Relaxed crystal structures

Ag3(SeO4)Cl (P-43m), relaxed in r2SCAN:
{"group": "P-43m", "cell": {"a": 5.289}, "sites": [["Ag", "3c", 0, 0.5, 0.5], ["Se", "1a", 0, 0, 0], ["Cl", "1b", 0.5, 0.5, 0.5], ["O", "4e", 0.181, 0.181, 0.181]]}

La4O4Se3 (Amm2), relaxed in r2SCAN:
{"group": "Amm2", "cell": {"a": 8.57, "b": 4.107, "c": 13.246}, "sites": [["La", "2a", 0, 0, 0.09], ["La", "2b", 0.5, 0, 0.0726], ["La", "4c", 0.2368, 0, 0.4056], ["O", "4c", 0.244, 0, 0.0009], ["O", "2a", 0, 0, 0.5036], ["O", "2b", 0.5, 0, 0.4752], ["Se", "2a", 0, 0, 0.7794], ["Se", "4c", 0.3548, 0, 0.7332]]}

Bi2O2Se (I4/mmm), relaxed in r2SCAN:
{"group": "I4/mmm", "cell": {"a": 3.893, "c": 12.287}, "sites": [["Bi", "4e", 0, 0, 0.3524], ["O", "4d", 0, 0.5, 0.25], ["Se", "2a", 0, 0, 0]]}

LaBiO2Se (I4mm), relaxed in r2SCAN:
{"group": "I4mm", "cell": {"a": 3.961, "c": 12.47}, "sites": [["La", "2a", 0, 0, 0.3614], ["Bi", "2a", 0, 0, 0.6601], ["O", "4b", 0, 0.5, 0.2494], ["Se", "2a", 0, 0, -0.0076]]}

YBiO2Se (I4mm), relaxed in r2SCAN:
{"group": "I4mm", "cell": {"a": 3.843, "c": 12.19}, "sites": [["Y", "2a", 0, 0, 0.354], ["Bi", "2a", 0, 0, 0.6566], ["O", "4b", 0, 0.5, 0.254], ["Se", "2a", 0, 0, -0.0126]]}

LaSbO2Se (I4mm), relaxed in r2SCAN:
{"group": "I4mm", "cell": {"a": 3.895, "c": 12.295}, "sites": [["La", "2a", 0, 0, 0.368], ["Sb", "2a", 0, 0, 0.6653], ["O", "4b", 0, 0.5, 0.2424], ["Se", "2a", 0, 0, -0.0161]]}

AcBiO2Se (I4mm), relaxed in r2SCAN:
{"group": "I4mm", "cell": {"a": 4.031, "c": 12.743}, "sites": [["Ac", "2a", 0, 0, 0.369], ["Bi", "2a", 0, 0, 0.6674], ["O", "4b", 0, 0.5, 0.252], ["Se", "2a", 0, 0, 0.0005]]}

AcBiO2Se (Cm), no spin, relaxed in r2SCAN:
{"group": "Im", "cell": {"a": 4.12, "b": 4.038, "c": 12.793, "beta": 95.79}, "sites": [["Ac", "2a", 0, 0, 0.369], ["Bi", "2a", -0.0934, 0, 0.6696], ["O", "2a", 0.4681, 0, 0.2575], ["O", "2a", 0.4773, 0, 0.7539], ["Se", "2a", 0.0347, 0, 0.0008]]}

AcBiO2Se (Cm), relaxed in r2SCAN:
{"group": "Im", "cell": {"a": 4.121, "b": 4.038, "c": 12.793, "beta": 95.8}, "sites": [["Ac", "2a", 0, 0, 0.369], ["Bi", "2a", -0.0936, 0, 0.6697], ["O", "2a", 0.468, 0, 0.2576], ["O", "2a", 0.4772, 0, 0.7539], ["Se", "2a", 0.0348, 0, 0.0008]]}

AcBiO2Se (Cm), no spin, relaxed in r2SCAN:
{"group": "Cm", "cell": {"a": 5.838, "b": 5.798, "c": 7.298, "beta": 119.54}, "sites": [["Ac", "2a", 0, 0, 0], ["Bi", "2a", 0.2199, 0, 0.6024], ["O", "4b", 0.1231, 0.2437, 0.7781], ["Se", "2a", 0.6576, 0, 0.2647]]}

AcBiO2Se (Cm), relaxed in r2SCAN:
{"group": "Cm", "cell": {"a": 5.838, "b": 5.797, "c": 7.297, "beta": 119.52}, "sites": [["Ac", "2a", 0, 0, 0], ["Bi", "2a", 0.22, 0, 0.6024], ["O", "4b", 0.1233, 0.2437, 0.7782], ["Se", "2a", 0.6575, 0, 0.265]]}

LaBiO2Se (I4mm), no spin, relaxed in r2SCAN:
{"group": "I4mm", "cell": {"a": 3.961, "c": 12.469}, "sites": [["La", "2a", 0, 0, 0], ["Bi", "2a", 0, 0, 0.2987], ["O", "4b", 0, 0.5, 0.388], ["Se", "2a", 0, 0, 0.631]]}

LaBiO2Se (Amm2), no spin, relaxed in r2SCAN:
{"group": "Amm2", "cell": {"a": 12.554, "b": 5.652, "c": 5.671}, "sites": [["Se", "2a", 0, 0, 0.05], ["Bi", "4c", 0.147, 0, 0.4646], ["O", "8f", 0.2454, 0.2455, 0.2525], ["La", "4c", 0.3448, 0, -0.0053], ["Se", "2b", 0.5, 0, 0.5]]}

AcBiO2Se (Amm2), relaxed in r2SCAN:
{"group": "Amm2", "cell": {"a": 12.805, "b": 5.815, "c": 5.846}, "sites": [["Se", "2a", 0, 0, 0.058], ["Bi", "4c", 0.1456, 0, 0.4354], ["O", "8f", 0.2418, 0.2411, 0.2459], ["Ac", "4c", 0.3434, 0, -0.0174], ["Se", "2b", 0.5, 0, 0.4875]]}

AcBiO2Se (Cm), relaxed in r2SCANh:
{"group": "Cm", "cell": {"a": 5.824, "b": 5.786, "c": 7.279, "beta": 119.48}, "sites": [["Ac", "2a", 0, 0, 0], ["Bi", "2a", 0.2196, 0, 0.6027], ["O", "4b", 0.1234, 0.2432, 0.7777], ["Se", "2a", 0.6572, 0, 0.2652]]}
